Relaxed structures: R-3m TlErS2(0001) on Immm LiC(101)

6 cells of TlErS2(0001) on 5 of LiC(101), with [2-1-10] along [1-3-1]; the film is strained by +0.4% and −4.9% in the plane and +2.0% along its normal. The learned potential PET-MAD placed the film on the substrate, for up to three pairs of terminations. DFT then relaxed up to 6 Å on each side of the interface, with the rest of the substrate held and the rest of the film rigid, and the same atoms of each slab alone.

The interface (70 C, 18 Er, 70 Li, 36 S and 18 Tl atoms), relaxed in r2SCAN+rVV10:
212
Lattice="1.7596 7.7014 0 -9.1502 3.8507 0 0 0 57.6" pbc="T T F"
Li -3.536 2.652 7.068
Li 0.476 2.652 7.068
Li -4.662 6.503 7.068
Li -0.65 6.503 7.068
Li -5.788 10.354 7.068
C -1.488 1.899 7.59
C -7.377 4.753 7.592
C -3.365 4.753 7.592
C 0.647 4.753 7.592
C -6.626 5.75 7.59
C -2.614 5.75 7.59
C -4.492 8.604 7.592
C -0.48 8.604 7.592
C -7.752 9.601 7.59
C -3.74 9.601 7.59
Li -0.165 0.128 8.303
Li -5.303 3.979 8.303
Li -1.291 3.979 8.303
Li -6.429 7.83 8.303
Li -2.417 7.83 8.303
Li -2.008 1.503 9.853
Li -7.147 5.354 9.853
Li -3.135 5.354 9.853
Li 0.877 5.354 9.853
Li -4.261 9.205 9.853
C 0.087 0.717 10.577
C -5.802 3.572 10.578
C -1.79 3.572 10.578
C -5.051 4.568 10.577
C -1.039 4.568 10.577
C -6.928 7.423 10.578
C -2.916 7.423 10.578
C 1.096 7.423 10.578
C -6.178 8.419 10.577
C -2.166 8.419 10.577
Li -3.701 2.777 11.287
Li 0.311 2.777 11.287
Li -4.828 6.628 11.287
Li -0.816 6.628 11.287
Li -5.954 10.478 11.287
Li -0.411 0.308 12.828
Li -5.549 4.159 12.828
Li -1.537 4.159 12.828
Li -6.675 8.009 12.828
Li -2.663 8.009 12.828
C -4.202 2.367 13.539
C -0.19 2.367 13.539
C -7.463 3.369 13.539
C -3.451 3.369 13.539
C 0.561 3.368 13.539
C -5.328 6.217 13.539
C -1.316 6.217 13.539
C -4.577 7.219 13.539
C -0.565 7.219 13.539
C -6.454 10.068 13.539
Li -2.104 1.577 14.25
Li -7.242 5.427 14.25
Li -3.23 5.427 14.25
Li 0.782 5.427 14.25
Li -4.356 9.278 14.25
Li -3.95 2.96 15.801
Li 0.062 2.96 15.801
Li -5.076 6.811 15.801
Li -1.064 6.811 15.801
Li -6.202 10.662 15.801
C -2.603 1.168 16.512
C -1.852 2.17 16.512
C -7.741 5.019 16.512
C -3.729 5.019 16.512
C 0.283 5.019 16.512
C -6.99 6.021 16.512
C -2.978 6.021 16.512
C 1.034 6.021 16.512
C -4.855 8.87 16.512
C -4.105 9.872 16.512
Li -0.505 0.378 17.223
Li -5.643 4.229 17.223
Li -1.631 4.229 17.223
Li -6.769 8.08 17.223
Li -2.757 8.08 17.223
Li -2.351 1.762 18.773
Li -7.489 5.613 18.773
Li -3.477 5.613 18.773
Li 0.534 5.613 18.773
Li -4.604 9.463 18.773
C -0.253 0.972 19.484
C -6.142 3.821 19.484
C -2.13 3.821 19.484
C -5.391 4.823 19.484
C -1.379 4.823 19.484
C -7.268 7.672 19.484
C -3.256 7.672 19.484
C 0.756 7.672 19.484
C -6.518 8.673 19.484
C -2.506 8.673 19.484
Li -4.044 3.031 20.195
Li -0.032 3.031 20.195
Li -5.17 6.881 20.195
Li -1.158 6.881 20.195
Li -6.296 10.732 20.195
Li -0.752 0.568 21.744
Li -5.891 4.419 21.743
Li -1.881 4.42 21.744
Li -7.02 8.27 21.746
Li -3.006 8.268 21.746
C -7.8 3.622 22.445
C -4.541 2.625 22.454
C -0.534 2.63 22.454
C -3.794 3.627 22.452
C 0.214 3.631 22.461
C -5.669 6.479 22.454
C -1.652 6.475 22.454
C -4.918 7.478 22.461
C -0.9 7.473 22.454
C -6.79 10.324 22.457
Li -7.589 5.688 23.149
Li -2.449 1.837 23.157
Li -3.568 5.684 23.165
Li 0.448 5.686 23.179
Li -4.692 9.536 23.169
Li -4.27 3.208 24.723
Li -0.273 3.238 24.733
Li -1.395 7.046 24.716
Li -5.418 7.074 24.725
Li -6.516 10.888 24.714
C -2.945 1.43 25.408
C -2.192 2.428 25.447
C -8.067 5.282 25.367
C -4.062 5.273 25.431
C -7.332 6.291 25.438
C -3.312 6.274 25.42
C 0.691 6.28 25.438
C -4.449 10.126 25.437
C -0.064 5.286 25.491
C -5.197 9.125 25.47
Li -0.877 0.669 25.823
Li -6.016 4.499 25.938
Li -3.135 8.375 25.917
Li -2.006 4.494 26.081
Li -7.148 8.378 26.064
Tl -0.014 1.013 28.546
Tl -5.503 6.205 28.506
Tl -1.812 7.435 28.503
S -4.234 1.793 30.399
S -0.605 3.079 30.403
S -6.99 4.383 30.359
S -3.336 5.667 30.36
S 0.284 6.935 30.392
S -6.121 8.224 30.402
Er -2.08 1.392 31.913
Er -4.815 3.937 31.873
Er -1.185 5.217 31.903
Er -7.587 6.529 31.905
Er -3.949 7.813 31.898
Er -6.692 10.357 31.9
S 0.097 0.948 33.415
S -2.672 3.546 33.41
S 0.974 4.828 33.415
S -5.414 6.077 33.402
S -1.785 7.362 33.418
S -4.536 9.967 33.404
Tl -4.094 1.839 35.676
Tl -0.458 3.123 35.676
Tl -6.851 4.406 35.676
Tl -3.214 5.69 35.676
Tl 0.422 6.974 35.676
Tl -5.971 8.257 35.676
S -1.986 1.405 37.967
S -4.743 3.973 37.967
S -1.106 5.256 37.967
S -7.5 6.54 37.967
S -3.863 7.823 37.967
S -6.62 10.39 37.967
Er 0.168 0.984 39.486
Er -2.588 3.551 39.486
Er 1.048 4.835 39.486
Er -5.345 6.119 39.486
Er -1.709 7.402 39.486
Er -4.465 9.969 39.486
S -4.069 1.846 41.004
S -0.433 3.13 41.004
S -6.826 4.413 41.004
S -3.19 5.697 41.004
S 0.447 6.98 41.004
S -5.946 8.264 41.004
Tl -1.963 1.411 43.295
Tl -4.72 3.979 43.295
Tl -1.083 5.262 43.295
Tl -7.477 6.546 43.295
Tl -3.84 7.829 43.295
Tl -6.597 10.396 43.295
S 0.231 1.027 45.554
S -2.519 3.536 45.565
S -5.282 6.161 45.554
S -1.646 7.444 45.554
S -8.032 8.671 45.565
S -4.396 9.954 45.565
Er -4.006 1.877 47.142
Er -0.369 3.16 47.142
Er -6.744 4.418 47.088
Er -3.107 5.702 47.088
Er 0.53 6.985 47.088
Er -5.883 8.295 47.142
S -4.58 4.031 48.64
S -0.943 5.315 48.64
S -6.457 10.449 48.64
S -1.837 1.414 48.691
S -7.35 6.548 48.691
S -3.714 7.831 48.691
Tl -8.801 4.77 50.574
Tl -5.165 6.054 50.574
Tl -1.528 7.337 50.574

The strained slab of R-3m TlErS2(0001) alone (18 Er, 36 S and 18 Tl atoms), relaxed in r2SCAN+rVV10:
72
Lattice="1.7596 7.7014 0 -9.1502 3.8507 0 0 0 35.84" pbc="T T F"
Tl -0.015 1.036 6.915
Tl -5.529 6.17 6.915
Tl -1.892 7.454 6.915
S -4.236 1.789 8.827
S -0.6 3.072 8.827
S -6.979 4.393 8.778
S -3.342 5.677 8.778
S 0.294 6.96 8.778
S -6.113 8.206 8.827
Er -2.071 1.393 10.333
Er -4.812 3.938 10.3
Er -1.176 5.222 10.3
Er -7.585 6.528 10.333
Er -3.948 7.811 10.333
Er -6.689 10.356 10.3
S 0.101 0.94 11.838
S -2.661 3.554 11.827
S 0.976 4.838 11.827
S -5.412 6.074 11.838
S -1.776 7.358 11.838
S -4.538 9.972 11.827
Tl -4.092 1.837 14.111
Tl -0.456 3.12 14.111
Tl -6.849 4.404 14.111
Tl -3.212 5.688 14.111
Tl 0.424 6.971 14.111
Tl -5.969 8.255 14.111
S -1.984 1.403 16.402
S -4.741 3.97 16.402
S -1.104 5.254 16.402
S -7.498 6.537 16.402
S -3.861 7.821 16.402
S -6.618 10.388 16.402
Er 0.17 0.982 17.92
Er -2.587 3.549 17.92
Er 1.05 4.832 17.92
Er -5.343 6.116 17.92
Er -1.707 7.4 17.92
Er -4.463 9.967 17.92
S -4.067 1.843 19.439
S -0.431 3.127 19.439
S -6.824 4.411 19.439
S -3.188 5.694 19.439
S 0.449 6.978 19.439
S -5.944 8.261 19.439
Tl -1.961 1.409 21.73
Tl -4.718 3.976 21.73
Tl -1.081 5.26 21.73
Tl -7.475 6.543 21.73
Tl -3.838 7.827 21.73
Tl -6.595 10.394 21.73
S 0.233 1.024 23.988
S -2.517 3.534 24
S -5.28 6.158 23.988
S -1.644 7.442 23.988
S -8.03 8.668 24
S -4.394 9.952 24
Er -6.742 4.416 25.523
Er -3.105 5.699 25.523
Er 0.532 6.983 25.523
Er -4.004 1.875 25.577
Er -0.367 3.158 25.577
Er -5.881 8.292 25.577
S -1.835 1.411 27.126
S -4.577 4.029 27.075
S -0.941 5.312 27.075
S -7.348 6.545 27.126
S -3.712 7.829 27.126
S -6.455 10.447 27.075
Tl -8.799 4.768 29.008
Tl -5.162 6.051 29.008
Tl -1.526 7.335 29.008
